Relaxed crystal structures

Ba2YbWO6 (Fm-3m), relaxed in r2SCAN:
{"group": "Fm-3m", "cell": {"a": 8.388}, "sites": [["Ba", "8c", 0.25, 0.25, 0.25], ["Yb", "4a", 0, 0, 0], ["W", "4b", 0.5, 0.5, 0.5], ["O", "24e", 0.2684, 0, 0]]}

Ba2EuWO6 (Fm-3m), relaxed in r2SCAN:
{"group": "Fm-3m", "cell": {"a": 8.548}, "sites": [["Ba", "8c", 0.25, 0.25, 0.25], ["Eu", "4a", 0, 0, 0], ["W", "4b", 0.5, 0.5, 0.5], ["O", "24e", 0.2734, 0, 0]]}

Ba2GdWO6 (Fm-3m), relaxed in r2SCAN:
{"group": "Fm-3m", "cell": {"a": 8.466}, "sites": [["Ba", "8c", 0.25, 0.25, 0.25], ["Gd", "4a", 0, 0, 0], ["W", "4b", 0.5, 0.5, 0.5], ["O", "24e", 0.2679, 0, 0]]}

Ba2CeWO6 (Fm-3m), relaxed in r2SCAN:
{"group": "Fm-3m", "cell": {"a": 8.555}, "sites": [["Ba", "8c", 0.25, 0.25, 0.25], ["Ce", "4a", 0, 0, 0], ["W", "4b", 0.5, 0.5, 0.5], ["O", "24e", 0.2689, 0, 0]]}

Ba2CeMoO6 (Fm-3m), relaxed in r2SCAN:
{"group": "Fm-3m", "cell": {"a": 8.512}, "sites": [["Ba", "8c", 0.25, 0.25, 0.25], ["Ce", "4a", 0, 0, 0], ["Mo", "4b", 0.5, 0.5, 0.5], ["O", "24e", 0.2647, 0, 0]]}
